Relaxed surfaces of Zr5O2 (C2/c)

Miller indices refer to the conventional cell with roughly a = 14.3 Å, b = 5.7 Å, c = 6.1 Å, beta = 105.0°. A slab's termination, or an adsorbate's site, needn't be the most stable one. Unless it was free, the lattice is the bulk crystal's, which may come from another functional.

A (100) slab (8 O and 20 Zr atoms), relaxed in RPBE:
28
Lattice="5.7077 0 0 0 6.1879 0 0 0 27.5132" pbc="T T F"
Zr 0.375 2.321 7.709
Zr 5.333 5.415 7.709
O 4.311 1.152 8.109
O 1.397 4.246 8.109
Zr 2.403 0.131 8.76
Zr 3.304 3.225 8.76
Zr 5.202 0.942 10.305
Zr 0.505 4.036 10.305
Zr 2.402 1.835 11.674
Zr 3.306 4.929 11.674
O 4.298 0.685 12.378
O 1.41 3.779 12.378
Zr 5.253 2.662 13.076
Zr 0.455 5.755 13.076
Zr 3.309 0.458 14.437
Zr 2.399 3.552 14.437
O 4.264 2.434 15.136
O 1.444 5.528 15.136
Zr 0.452 1.285 15.84
Zr 5.256 4.379 15.84
Zr 3.359 2.178 17.208
Zr 2.348 5.271 17.208
Zr 0.451 2.988 18.753
Zr 5.257 6.082 18.753
O 4.251 1.967 19.404
O 1.457 5.061 19.404
Zr 2.479 0.798 19.804
Zr 3.229 3.892 19.804

A (100) slab with H added as an adsorbate (1 H, 16 O and 40 Zr atoms), relaxed in RPBE with the first 28 atoms held:
57
Lattice="5.7077 6.1879 0 -5.7077 6.1879 0 0 0 27.5132" pbc="T T F"
Zr 0.375 2.321 6.459
Zr -0.375 5.415 6.459
Zr 0.375 8.509 6.459
Zr -0.375 11.603 6.459
O 1.397 4.246 6.859
O -1.397 7.34 6.859
O 4.311 7.34 6.859
O 1.397 10.434 6.859
Zr -2.403 3.225 7.51
Zr -3.304 6.319 7.51
Zr 2.403 6.319 7.51
Zr -2.403 9.413 7.51
Zr -0.505 0.942 9.055
Zr 0.505 4.036 9.055
Zr -0.505 7.13 9.055
Zr 0.505 10.224 9.055
Zr -2.402 4.929 10.424
Zr 3.306 4.929 10.424
Zr -3.306 8.023 10.424
Zr 2.402 8.023 10.424
O 1.41 3.779 11.128
O -1.41 6.873 11.128
O 4.298 6.873 11.128
O 1.41 9.967 11.128
Zr -0.455 2.662 11.826
Zr -5.253 5.755 11.826
Zr 0.455 5.755 11.826
Zr -0.455 8.849 11.826
Zr 2.4 3.548 13.18
Zr -2.402 6.642 13.188
Zr 3.31 6.644 13.193
Zr 2.396 9.733 13.185
O -1.447 2.435 13.89
O -4.266 5.53 13.885
O 1.445 5.526 13.883
O -1.446 8.619 13.881
Zr 0.452 1.29 14.602
Zr -0.454 4.377 14.579
Zr 0.445 7.466 14.595
Zr -0.452 10.562 14.584
Zr -3.365 5.253 15.951
Zr 2.339 5.255 15.954
Zr -2.362 8.372 15.953
Zr 3.349 8.373 15.965
Zr -0.494 6.081 17.485
Zr 5.248 6.097 17.473
Zr 0.419 9.19 17.494
Zr 0.424 3.008 17.575
O -4.282 5.051 18.149
O 1.424 5.067 18.122
O -1.49 1.965 18.166
O -1.491 8.154 18.151
Zr -3.299 6.98 18.532
Zr 2.45 6.971 18.54
Zr -2.515 3.881 18.58
Zr 3.198 3.87 18.552
H 1.711 2.58 19.368

A (100) slab with H added as an adsorbate (1 H, 16 O and 40 Zr atoms), relaxed in RPBE with the first 28 atoms held:
57
Lattice="5.7077 6.1879 0 -5.7077 6.1879 0 0 0 27.5132" pbc="T T F"
Zr 0.375 2.321 6.459
Zr -0.375 5.415 6.459
Zr 0.375 8.509 6.459
Zr -0.375 11.603 6.459
O 1.397 4.246 6.859
O -1.397 7.34 6.859
O 4.311 7.34 6.859
O 1.397 10.434 6.859
Zr -2.403 3.225 7.51
Zr -3.304 6.319 7.51
Zr 2.403 6.319 7.51
Zr -2.403 9.413 7.51
Zr -0.505 0.942 9.055
Zr 0.505 4.036 9.055
Zr -0.505 7.13 9.055
Zr 0.505 10.224 9.055
Zr -2.402 4.929 10.424
Zr 3.306 4.929 10.424
Zr -3.306 8.023 10.424
Zr 2.402 8.023 10.424
O 1.41 3.779 11.128
O -1.41 6.873 11.128
O 4.298 6.873 11.128
O 1.41 9.967 11.128
Zr -0.455 2.662 11.826
Zr -5.253 5.755 11.826
Zr 0.455 5.755 11.826
Zr -0.455 8.849 11.826
Zr 2.404 3.545 13.183
Zr -2.398 6.64 13.187
Zr 3.31 6.644 13.189
Zr 2.394 9.74 13.189
O -1.452 2.438 13.886
O -4.264 5.533 13.887
O 1.449 5.524 13.892
O -1.439 8.616 13.883
Zr 0.45 1.291 14.579
Zr -0.452 4.379 14.583
Zr 0.451 7.462 14.586
Zr -0.45 10.56 14.599
Zr 2.363 5.243 15.952
Zr -3.369 5.288 15.967
Zr -2.343 8.366 15.96
Zr 3.354 8.369 15.966
Zr 0.446 3.004 17.465
Zr -0.448 6.096 17.489
Zr 5.284 6.117 17.497
Zr 0.443 9.205 17.494
O 1.459 5.055 18.138
O -1.429 8.152 18.082
O -1.456 1.974 18.162
O -4.25 5.077 18.17
Zr 2.48 6.966 18.549
Zr 3.184 3.801 18.615
Zr -2.476 3.897 18.554
Zr -3.228 7.007 18.646
H -3.201 8.586 19.985

A (100) slab with OH added as an adsorbate (1 H, 17 O and 40 Zr atoms), relaxed in RPBE with the first 28 atoms held:
58
Lattice="5.7077 6.1879 0 -5.7077 6.1879 0 0 0 27.5132" pbc="T T F"
Zr 0.375 2.321 6.459
Zr -0.375 5.415 6.459
Zr 0.375 8.509 6.459
Zr -0.375 11.603 6.459
O 1.397 4.246 6.859
O -1.397 7.34 6.859
O 4.311 7.34 6.859
O 1.397 10.434 6.859
Zr -2.403 3.225 7.51
Zr -3.304 6.319 7.51
Zr 2.403 6.319 7.51
Zr -2.403 9.413 7.51
Zr -0.505 0.942 9.055
Zr 0.505 4.036 9.055
Zr -0.505 7.13 9.055
Zr 0.505 10.224 9.055
Zr -2.402 4.929 10.424
Zr 3.306 4.929 10.424
Zr -3.306 8.023 10.424
Zr 2.402 8.023 10.424
O 1.41 3.779 11.128
O -1.41 6.873 11.128
O 4.298 6.873 11.128
O 1.41 9.967 11.128
Zr -0.455 2.662 11.826
Zr -5.253 5.755 11.826
Zr 0.455 5.755 11.826
Zr -0.455 8.849 11.826
Zr 2.405 3.543 13.185
Zr -2.395 6.641 13.188
Zr 3.308 6.642 13.186
Zr 2.394 9.741 13.188
O -1.452 2.437 13.881
O -4.263 5.532 13.891
O 1.448 5.522 13.893
O -1.44 8.616 13.887
Zr 0.448 1.291 14.569
Zr -0.451 4.378 14.587
Zr 0.453 7.461 14.586
Zr -0.446 10.559 14.607
Zr 2.373 5.244 15.95
Zr -3.361 5.293 15.969
Zr -2.342 8.367 15.972
Zr 3.353 8.36 15.955
Zr 0.47 3.008 17.417
Zr -0.43 6.105 17.496
Zr 5.316 6.122 17.519
Zr 0.442 9.225 17.509
O -1.439 1.972 18.135
O 1.491 5.058 18.144
O -1.408 8.152 18.05
O -4.216 5.08 18.177
Zr -2.439 3.896 18.536
Zr 2.509 6.965 18.547
Zr 3.205 3.817 18.664
Zr -3.198 6.988 18.718
O -2.819 8.509 20.294
H 2.261 2.477 21.016

A (100) slab with OH added as an adsorbate (1 H, 17 O and 40 Zr atoms), relaxed in RPBE with the first 28 atoms held:
58
Lattice="5.7077 6.1879 0 -5.7077 6.1879 0 0 0 27.5132" pbc="T T F"
Zr 0.375 2.321 6.459
Zr -0.375 5.415 6.459
Zr 0.375 8.509 6.459
Zr -0.375 11.603 6.459
O 1.397 4.246 6.859
O -1.397 7.34 6.859
O 4.311 7.34 6.859
O 1.397 10.434 6.859
Zr -2.403 3.225 7.51
Zr -3.304 6.319 7.51
Zr 2.403 6.319 7.51
Zr -2.403 9.413 7.51
Zr -0.505 0.942 9.055
Zr 0.505 4.036 9.055
Zr -0.505 7.13 9.055
Zr 0.505 10.224 9.055
Zr -2.402 4.929 10.424
Zr 3.306 4.929 10.424
Zr -3.306 8.023 10.424
Zr 2.402 8.023 10.424
O 1.41 3.779 11.128
O -1.41 6.873 11.128
O 4.298 6.873 11.128
O 1.41 9.967 11.128
Zr -0.455 2.662 11.826
Zr -5.253 5.755 11.826
Zr 0.455 5.755 11.826
Zr -0.455 8.849 11.826
Zr 2.396 3.544 13.187
Zr -2.395 6.647 13.19
Zr 3.304 6.639 13.185
Zr 2.398 9.738 13.187
O -1.451 2.428 13.899
O -4.256 5.533 13.885
O 1.438 5.521 13.88
O -1.443 8.626 13.888
Zr 0.452 1.288 14.591
Zr -0.456 4.368 14.581
Zr 0.445 7.463 14.606
Zr -0.447 10.573 14.568
Zr -3.357 5.266 15.962
Zr 2.339 5.276 15.957
Zr 3.33 8.334 15.959
Zr -2.339 8.394 15.969
Zr 5.231 6.098 17.415
Zr 0.417 3.012 17.5
Zr -0.446 6.131 17.508
Zr 0.397 9.214 17.519
O 1.414 5.052 18.004
O -1.493 1.972 18.161
O -4.275 5.073 18.154
O -1.484 8.173 18.173
Zr -3.273 7.005 18.532
Zr -2.508 3.879 18.558
Zr 3.198 3.908 18.722
Zr 2.521 6.891 18.678
O 2.867 5.425 20.317
H 2.163 5.257 20.966

A (100) slab with H added as an adsorbate (1 H, 8 O and 20 Zr atoms), relaxed in RPBE with the first 20 atoms held:
29
Lattice="5.7077 0 0 0 6.1879 0 0 0 27.5132" pbc="T T F"
Zr 0.375 2.322 6.459
Zr 5.333 5.415 6.459
O 4.31 1.152 6.859
O 1.397 4.246 6.859
Zr 2.403 0.131 7.51
Zr 3.304 3.225 7.51
Zr 5.202 0.942 9.055
Zr 0.506 4.036 9.055
Zr 2.402 1.835 10.424
Zr 3.306 4.929 10.424
O 4.298 0.685 11.128
O 1.41 3.779 11.128
Zr 5.253 2.662 11.826
Zr 0.455 5.755 11.826
Zr 3.309 0.458 13.187
Zr 2.399 3.552 13.187
O 4.264 2.434 13.886
O 1.444 5.528 13.886
Zr 0.452 1.285 14.59
Zr 5.256 4.379 14.59
Zr 3.337 2.194 15.957
Zr 2.34 5.242 15.958
Zr 5.21 6.094 17.458
Zr 0.395 3.015 17.554
O 1.397 5.063 18.124
O 4.189 1.959 18.162
Zr 2.387 0.785 18.525
Zr 3.16 3.858 18.576
H 1.665 2.566 19.356

A (100) slab with H added as an adsorbate (1 H, 8 O and 20 Zr atoms), relaxed in RPBE with the first 20 atoms held:
29
Lattice="5.7077 0 0 0 6.1879 0 0 0 27.5132" pbc="T T F"
Zr 0.375 2.322 6.459
Zr 5.333 5.415 6.459
O 4.31 1.152 6.859
O 1.397 4.246 6.859
Zr 2.403 0.131 7.51
Zr 3.304 3.225 7.51
Zr 5.202 0.942 9.055
Zr 0.506 4.036 9.055
Zr 2.402 1.835 10.424
Zr 3.306 4.929 10.424
O 4.298 0.685 11.128
O 1.41 3.779 11.128
Zr 5.253 2.662 11.826
Zr 0.455 5.755 11.826
Zr 3.309 0.458 13.187
Zr 2.399 3.552 13.187
O 4.264 2.434 13.886
O 1.444 5.528 13.886
Zr 0.452 1.285 14.59
Zr 5.256 4.379 14.59
Zr 3.359 2.187 15.969
Zr 2.354 5.264 15.966
Zr 0.429 3.033 17.459
Zr 5.273 6.132 17.491
O 4.275 1.977 18.092
O 1.448 5.072 18.159
Zr 2.463 0.813 18.638
Zr 3.168 3.808 18.62
H 2.496 2.39 19.98

A (100) slab with OH added as an adsorbate (1 H, 9 O and 20 Zr atoms), relaxed in RPBE with the first 20 atoms held:
30
Lattice="5.7077 0 0 0 6.1879 0 0 0 27.5132" pbc="T T F"
Zr 0.375 2.322 6.459
Zr 5.333 5.415 6.459
O 4.31 1.152 6.859
O 1.397 4.246 6.859
Zr 2.403 0.131 7.51
Zr 3.304 3.225 7.51
Zr 5.202 0.942 9.055
Zr 0.506 4.036 9.055
Zr 2.402 1.835 10.424
Zr 3.306 4.929 10.424
O 4.298 0.685 11.128
O 1.41 3.779 11.128
Zr 5.253 2.662 11.826
Zr 0.455 5.755 11.826
Zr 3.309 0.458 13.187
Zr 2.399 3.552 13.187
O 4.264 2.434 13.886
O 1.444 5.528 13.886
Zr 0.452 1.285 14.59
Zr 5.256 4.379 14.59
Zr 3.343 2.192 15.969
Zr 2.362 5.267 15.965
Zr 0.43 3.059 17.432
Zr 5.296 6.147 17.509
O 4.287 1.984 18.038
O 1.483 5.08 18.162
Zr 2.5 0.794 18.699
Zr 3.201 3.827 18.652
O 2.875 2.32 20.281
H 2.205 2.475 20.963

A (22-1) slab (20 O and 50 Zr atoms), relaxed in r2SCAN:
70
Lattice="7.6727 0 0 -2.6838 12.5519 0 0 0 27.4032" pbc="T T F"
O -0.281 9.332 7.786
Zr 1.238 10.535 8.502
O 4.155 0.265 8.566
Zr -0.187 3.01 8.623
Zr 5.345 5.52 8.591
O 3.488 10.363 8.588
Zr 1.944 0.502 8.717
Zr 3.259 8.073 8.752
Zr -1.927 10.092 8.816
Zr 0.173 7.644 8.924
Zr 6.398 0.028 9.015
Zr 4.425 2.492 9.006
Zr 2.349 4.966 8.964
O 0.295 1.284 9.965
O 5.934 3.828 9.976
Zr 4.002 0.092 10.995
Zr 1.87 2.652 10.987
Zr -0.193 5.137 10.978
Zr 5.446 7.699 10.979
Zr 3.355 10.155 10.996
O 2.075 4.933 11.212
O 0.052 7.378 11.173
Zr 6.453 2.163 11.441
Zr 4.343 4.636 11.366
Zr 0.292 9.647 11.428
Zr -1.887 12.189 11.446
Zr 2.306 7.172 11.462
O 3.859 8.468 12.468
O 1.827 10.976 12.481
Zr 4.01 2.256 13.548
Zr 1.918 4.74 13.461
Zr -0.141 7.226 13.468
Zr 5.402 9.78 13.491
Zr 3.371 12.284 13.472
O 6.254 2.001 13.679
O -2.034 12.029 13.724
Zr 0.849 1.747 13.931
Zr 6.491 4.251 13.912
Zr 4.361 6.804 13.936
Zr 2.302 9.291 13.943
Zr 0.21 11.774 13.855
O 2.393 3.054 14.922
O 0.361 5.562 14.936
Zr 1.914 6.858 15.941
Zr 6.107 1.841 15.958
Zr 3.928 4.384 15.975
Zr -0.123 9.394 16.038
Zr -2.233 11.868 15.962
O 4.168 6.652 16.231
O 2.145 9.098 16.191
Zr 2.902 1.387 16.408
Zr 0.864 3.875 16.408
Zr -1.226 6.331 16.424
Zr 4.413 8.894 16.426
Zr 2.35 11.378 16.416
O 6.609 0.194 17.439
O -1.714 10.203 17.428
Zr 0.506 1.451 18.388
Zr 1.871 9.064 18.439
Zr -0.205 11.538 18.398
Zr 4.047 6.386 18.479
Zr 6.146 3.939 18.588
Zr 4.96 0.977 18.686
Zr 0.961 5.957 18.651
O 2.748 1.214 18.837
O 0.732 3.668 18.815
Zr -1.125 8.511 18.812
Zr 4.407 11.02 18.78
Zr 2.982 3.495 18.901
O 4.501 4.698 19.617

A (112) slab (20 O and 50 Zr atoms), relaxed in r2SCAN:
70
Lattice="7.6727 0 0 -2.7268 12.584 0 0 0 27.3784" pbc="T T F"
O 1.016 5.132 7.785
Zr 2.603 6.23 8.517
O 1.326 1.043 8.566
Zr 6.744 1.334 8.628
O 4.858 6.164 8.598
Zr -1.552 11.406 8.63
Zr 4.654 3.898 8.687
Zr 0.531 8.882 8.721
Zr 1.448 3.344 8.775
Zr -0.553 5.878 8.924
Zr 5.087 8.394 9.041
Zr 3.041 11.001 8.994
Zr 3.537 0.926 9.051
O 5.15 2.182 9.971
O -1.088 9.741 10.013
Zr 1.09 0.968 10.974
Zr 6.754 3.513 10.982
Zr 4.674 6.044 11.008
Zr 2.596 8.556 11.012
Zr 0.544 11.012 10.991
O -0.746 5.749 11.183
O 2.799 10.835 11.23
Zr 5.674 0.507 11.418
Zr 3.589 3.015 11.435
Zr 1.514 5.601 11.443
Zr -0.602 8.028 11.417
Zr 5.048 10.555 11.425
O 3.107 6.838 12.44
O 7.215 1.824 12.467
Zr 1.146 3.071 13.443
Zr 3.236 0.617 13.511
Zr -0.986 5.634 13.459
Zr 4.642 8.155 13.491
Zr 2.57 10.677 13.496
O 3.398 2.9 13.696
O 4.827 10.399 13.683
Zr 0.044 0.099 13.867
Zr 5.655 2.623 13.882
Zr 3.583 5.144 13.888
Zr 1.538 7.666 13.919
Zr -0.594 10.228 13.935
O 5.118 6.461 14.939
O 1.011 11.475 14.911
Zr -0.961 7.698 15.936
Zr 4.636 10.284 15.943
Zr 5.278 0.209 15.96
Zr 3.177 2.744 15.953
Zr 1.154 5.271 15.961
O 5.426 2.464 16.149
O 1.299 7.55 16.195
Zr 0.008 2.288 16.387
Zr 5.63 4.744 16.366
Zr 3.551 7.256 16.37
Zr 1.471 9.787 16.397
Zr -0.538 12.332 16.404
O 1.64 3.558 17.365
O 3.075 11.117 17.408
Zr 3.138 4.905 18.337
Zr 4.688 12.374 18.327
Zr 5.184 2.298 18.384
Zr 1.106 7.422 18.455
Zr -0.895 9.956 18.603
Zr 2.104 1.893 18.748
Zr 0.021 4.417 18.657
Zr 3.571 9.402 18.692
O 3.368 7.136 18.78
Zr 1.482 11.965 18.75
O -0.774 12.256 18.813
Zr 5.622 7.069 18.861
O -0.463 8.167 19.593

A (20-1) slab (8 O and 20 Zr atoms), relaxed in r2SCAN:
28
Lattice="5.6612 0 0 2.8306 8.1365 0 0 0 25.4202" pbc="T T F"
O 7.053 4.07 7.835
Zr 5.087 0.794 8.841
Zr 2.375 2.519 8.789
Zr 5.254 3.995 8.82
Zr 2.246 5.715 8.793
Zr 5.127 7.305 8.956
O 4.239 2.437 10.15
O 7.097 7.342 10.176
Zr 3.277 0.835 11.387
Zr 6.117 2.396 11.4
Zr 3.348 4.082 11.366
Zr 6.117 5.731 11.407
Zr 3.279 7.325 11.386
O 1.447 0.788 12.702
O 4.214 5.725 12.718
Zr 5.205 0.782 14.013
Zr 5.205 4.117 14.02
Zr 2.384 5.678 14.033
Zr 5.213 7.324 14.034
Zr 2.313 2.431 14.054
O 7.056 7.307 15.244
O 1.422 4.076 15.27
Zr 3.365 7.345 16.464
Zr 3.416 0.798 16.627
Zr 6.069 2.518 16.601
Zr 3.286 3.994 16.631
Zr 6.235 5.718 16.579
O 4.269 2.442 17.585

A (22-1) slab (20 O and 50 Zr atoms), relaxed in r2SCAN:
70
Lattice="7.6727 0 0 -2.6838 12.5519 0 0 0 27.4551" pbc="T T F"
O 1.182 10.443 7.756
Zr 2.56 11.769 8.505
O 5.598 1.483 8.617
O 3.501 3.954 8.592
Zr -0.858 6.706 8.639
Zr 3.374 1.693 8.73
Zr 1.277 4.188 8.675
Zr 4.691 9.267 8.738
Zr 1.587 8.786 8.943
Zr -0.395 11.23 8.928
Zr 5.793 3.724 9.025
Zr 3.787 6.136 9.023
Zr 0.14 1.324 9.067
O -0.347 5.005 9.977
O 5.275 7.506 10.019
Zr 5.434 1.308 11.033
Zr 3.364 3.766 11.023
Zr 1.225 6.344 11
Zr -0.813 8.84 10.98
Zr 4.83 11.325 11.068
O 1.458 8.595 11.232
O -0.601 11.107 11.2
Zr 3.696 8.307 11.417
Zr 1.68 10.876 11.409
Zr 2.317 0.778 11.495
Zr 0.166 3.376 11.473
Zr 5.806 5.858 11.474
O 3.874 2.106 12.517
O 3.213 12.148 12.468
Zr 7.46 0.927 13.501
Zr 5.414 3.412 13.505
Zr 1.256 8.445 13.488
Zr -0.747 10.911 13.501
Zr 3.37 5.938 13.567
O 0.009 3.18 13.746
O 5.619 5.681 13.709
Zr 2.257 2.923 13.888
Zr 4.371 0.415 13.967
Zr 0.213 5.449 13.95
Zr 5.84 7.933 13.954
Zr 3.691 10.502 13.954
O 1.753 6.755 14.938
O -0.27 9.265 14.987
Zr 1.931 0.554 16.038
Zr -0.179 3.003 15.981
Zr 5.461 5.485 15.982
Zr 3.31 8.082 15.96
Zr 1.263 10.536 16.046
O 4.169 0.265 16.223
O 3.545 10.306 16.255
Zr 2.263 5.095 16.432
Zr 0.193 7.553 16.422
Zr -1.886 10.088 16.387
Zr 6.44 0.021 16.475
Zr 4.403 2.517 16.455
O 0.352 1.355 17.436
O 5.974 3.856 17.478
Zr 1.84 2.725 18.432
Zr -0.165 5.137 18.43
Zr 5.488 7.536 18.388
Zr 4.04 0.075 18.512
Zr 3.338 10.183 18.527
Zr 2.253 7.167 18.725
Zr -1.747 12.146 18.717
Zr 6.485 2.155 18.816
Zr 4.35 4.673 18.781
O 0.029 7.378 18.838
O 2.126 4.907 18.863
Zr 0.384 9.643 18.95
O 1.761 10.969 19.699

A (22-1) slab (20 O and 50 Zr atoms), relaxed in r2SCAN with the first 28 atoms held:
70
Lattice="7.6727 0 0 -2.6838 12.5519 0 0 0 26.4259" pbc="T T F"
Zr 5.409 1.294 11.025
Zr 3.365 3.774 11.015
Zr 1.232 6.346 11.02
Zr -0.806 8.831 11.023
Zr 4.819 11.357 11.079
O -0.603 11.094 11.217
O 1.457 8.595 11.267
Zr 3.708 8.332 11.404
Zr 2.306 0.792 11.464
Zr 0.174 3.363 11.468
Zr 5.802 5.844 11.459
Zr 1.661 10.859 11.46
O 3.867 2.124 12.498
O 3.211 12.151 12.472
Zr 7.455 0.931 13.506
Zr 5.416 3.416 13.509
Zr 1.275 8.431 13.51
Zr -0.769 10.912 13.501
Zr 3.369 5.943 13.565
O 5.62 5.68 13.702
O 0.007 3.181 13.753
Zr 4.352 0.43 13.945
Zr 2.258 2.918 13.89
Zr 0.211 5.444 13.946
Zr 5.845 7.929 13.95
Zr 3.712 10.501 13.954
O 1.761 6.736 14.958
O -0.267 9.262 14.983
O 1.797 0.461 7.8
O 1.192 10.473 7.773
O 5.553 1.505 8.629
Zr 3.267 1.688 8.561
O 3.519 3.951 8.597
Zr -0.842 6.713 8.647
Zr 2.525 11.788 8.603
Zr 1.302 4.194 8.738
Zr 0.149 1.23 8.826
Zr 4.713 9.276 8.756
Zr -0.46 11.265 8.915
Zr 5.775 3.723 9.03
Zr 3.803 6.154 9.027
Zr 1.594 8.818 8.959
O -0.345 4.992 9.978
O 5.288 7.513 10.019
Zr -0.178 3.012 15.992
Zr 5.465 5.491 15.98
Zr 3.313 8.077 15.987
Zr 1.276 10.551 15.982
Zr 1.922 0.543 16.071
O 4.186 0.242 16.204
O 3.541 10.331 16.257
Zr 2.257 5.098 16.45
Zr 0.207 7.56 16.423
Zr -1.859 10.069 16.409
Zr 6.452 0.032 16.451
Zr 4.391 2.516 16.454
O 0.336 1.356 17.455
O 5.967 3.866 17.472
Zr 1.846 2.705 18.441
Zr -0.166 5.153 18.433
Zr 5.487 7.557 18.385
Zr 3.945 0.176 18.457
Zr 3.353 10.127 18.483
Zr 0.276 9.682 18.74
Zr 6.45 2.155 18.815
Zr 4.344 4.681 18.778
Zr 2.247 7.181 18.781
O 0.034 7.395 18.841
O 2.122 4.919 18.878
Zr -1.782 12.219 18.854

A (510) slab (20 O and 50 Zr atoms), relaxed in r2SCAN with the first 28 atoms held:
70
Lattice="6.1317 0 0 -1.8147 15.7439 0 0 0 26.4144" pbc="T T F"
O 4.28 14.055 11.432
O 2.54 7.731 11.475
Zr 2.784 0.946 12.464
Zr 3.666 4.049 12.53
Zr 4.508 7.187 12.49
Zr -0.755 10.337 12.493
Zr 0.087 13.461 12.46
O -0.526 5.225 12.696
O 1.214 11.472 12.69
Zr 5.85 0.007 12.922
Zr 0.6 3.236 12.926
Zr 1.442 6.361 12.893
Zr 2.311 9.511 12.896
Zr 3.153 12.648 12.856
O 4.28 8.966 13.911
O 2.54 2.642 13.955
Zr 0.087 8.372 14.94
Zr 0.969 11.601 14.944
Zr 4.508 2.097 14.97
Zr 5.377 5.248 14.973
Zr 1.852 14.704 15.01
O 5.606 0.136 15.176
O 1.214 6.383 15.17
Zr 3.153 7.559 15.336
Zr 1.442 1.271 15.373
Zr 2.311 4.422 15.376
Zr 4.035 10.662 15.402
Zr -1.214 13.891 15.406
Zr 0.232 1.664 7.63
Zr 1.064 4.802 7.641
O 3.003 5.93 7.56
Zr 2.761 11.124 7.595
O -0.571 15.405 7.558
Zr 1.937 7.944 7.653
Zr 3.632 14.275 7.672
Zr 3.254 0.734 7.993
Zr 4.15 4.01 7.984
Zr 5.015 7.002 8.034
Zr -0.209 10.233 7.973
Zr 0.58 13.447 8.036
O -0.047 3.402 8.952
O 2.533 12.863 8.997
Zr 1.926 2.826 9.982
Zr 2.777 6.059 9.964
Zr 3.633 9.17 10.018
Zr 4.516 12.277 9.999
Zr -0.759 15.431 10.016
O 3.037 0.838 10.211
O -0.518 10.305 10.2
Zr 4.99 1.993 10.362
Zr 1.448 11.461 10.408
Zr 2.3 14.603 10.437
Zr -0.29 5.07 10.452
Zr 0.597 8.329 10.451
O 4.283 3.855 16.384
O 0.78 13.314 16.43
Zr 0.083 3.243 17.333
Zr 0.953 6.547 17.432
Zr 5.355 0.118 17.474
Zr 2.701 12.755 17.501
Zr 1.907 9.602 17.612
Zr 3.161 2.45 17.683
Zr 4.053 5.674 17.674
Zr -0.38 11.908 17.656
O 1.236 1.28 17.777
Zr 5.058 8.925 17.85
O 3.809 10.842 17.815
Zr 0.571 15.062 17.835
O 0.716 8.225 18.632
O 2.415 14.52 18.613

A (112) slab (20 O and 50 Zr atoms), relaxed in r2SCAN with the first 28 atoms held:
70
Lattice="7.6727 0 0 -2.7268 12.584 0 0 0 26.396" pbc="T T F"
Zr 1.103 1.011 11
Zr 6.729 3.518 11.03
Zr 4.648 6.038 11.025
Zr 0.512 11.018 11
Zr 2.597 8.557 11.061
O -0.761 5.76 11.219
O 2.763 10.841 11.238
Zr 5.673 0.499 11.427
Zr -0.594 8.045 11.396
Zr 5.027 10.564 11.433
Zr 3.627 3.006 11.457
Zr 1.49 5.583 11.458
O 7.215 1.824 12.478
O 3.098 6.834 12.459
Zr 3.235 0.614 13.541
Zr 1.151 3.075 13.479
Zr -0.986 5.652 13.48
Zr 4.641 8.159 13.51
Zr 2.56 10.679 13.504
O 3.402 2.898 13.718
O 4.823 10.401 13.699
Zr 0.044 0.102 13.876
Zr 5.665 2.621 13.912
Zr 3.584 5.14 13.907
Zr 1.538 7.647 13.937
Zr -0.598 10.224 13.937
O 1.01 11.475 14.938
O 5.127 6.465 14.957
O 0.997 5.14 7.795
O 4.604 10.125 7.8
Zr -1.588 11.374 8.525
O 1.35 1.02 8.562
Zr 2.588 6.206 8.588
O 4.858 6.169 8.634
Zr 6.777 1.323 8.71
Zr 4.67 3.889 8.688
Zr 1.442 3.366 8.793
Zr 0.539 8.884 8.769
Zr -0.565 5.874 8.946
Zr 5.049 8.404 8.915
Zr 3.537 0.958 9.045
Zr 3.061 10.94 8.975
O 5.159 2.181 9.989
O -1.14 9.75 9.99
Zr 5.275 0.209 15.993
Zr 3.186 2.744 15.983
Zr 1.152 5.262 16.006
Zr -0.944 7.713 15.951
Zr 4.602 10.306 15.953
O 5.441 2.462 16.189
O 1.297 7.556 16.194
Zr 0.021 2.286 16.431
Zr 5.643 4.764 16.397
Zr 3.586 7.252 16.4
Zr 1.516 9.779 16.373
Zr -0.542 12.32 16.417
O 1.651 3.546 17.413
O 3.065 11.109 17.439
Zr 5.196 2.289 18.417
Zr 3.151 4.901 18.38
Zr 1.177 7.334 18.409
Zr -0.992 9.91 18.37
Zr 4.686 12.333 18.377
Zr 5.66 6.923 18.744
Zr 2.133 1.86 18.761
Zr 0.086 4.419 18.778
O 3.431 7.135 18.841
Zr 3.569 9.39 18.753
Zr 1.466 11.907 18.762
O -0.762 12.209 18.83

A (311) slab (16 O and 40 Zr atoms), relaxed in r2SCAN:
56
Lattice="8.3454 0 0 -3.9183 10.167 0 0 0 26.3215" pbc="T T F"
O 1.973 7.926 7.738
O -2.426 8.299 7.743
Zr 3.943 8.11 8.39
Zr 4.599 2.06 8.546
Zr -1.124 4 8.548
Zr 1.422 6.145 8.577
Zr -1.876 10.073 8.596
Zr -1.591 7.02 9.251
Zr 1.136 9.196 9.269
Zr 1.741 3.027 9.445
Zr 7.51 1.009 9.523
Zr 4.291 5.054 9.519
O 1.248 1.003 10.347
O 5.397 1.025 10.347
O 6.387 5.021 10.338
O 2.213 5.056 10.337
Zr 0.119 5.019 11.24
Zr 3.338 1.027 11.276
Zr 5.892 3.036 11.302
Zr 2.621 7.069 11.333
Zr -3.129 9.145 11.333
Zr 0.423 2.008 12.243
Zr 2.987 4.002 12.223
Zr 5.613 6.105 12.18
Zr -0.25 8.13 12.19
Zr 2.266 10.142 12.233
O 1.831 8.136 13.147
O 2.511 1.971 13.174
O 6.69 2.007 13.153
O -2.348 8.1 13.169
Zr 4.592 1.977 14.131
Zr -1.271 4.002 14.142
Zr 1.355 6.105 14.099
Zr 3.919 8.099 14.078
Zr -1.843 10.132 14.089
Zr 7.471 0.962 14.988
Zr 1.721 3.038 14.988
Zr -1.55 7.071 15.02
Zr 1.004 9.079 15.045
Zr 4.223 5.088 15.081
O 2.129 5.051 15.985
O 6.301 5.086 15.984
O -1.054 9.082 15.975
O 3.094 9.104 15.975
Zr 0.051 5.053 16.802
Zr -3.168 9.098 16.799
Zr 2.601 7.08 16.876
Zr 3.206 0.911 17.053
Zr 5.933 3.087 17.07
Zr 6.218 0.033 17.725
Zr 2.92 3.962 17.744
Zr 5.466 6.107 17.773
Zr -0.257 8.047 17.775
Zr 0.399 1.997 17.932
O 6.768 1.808 18.578
O 2.369 2.181 18.583
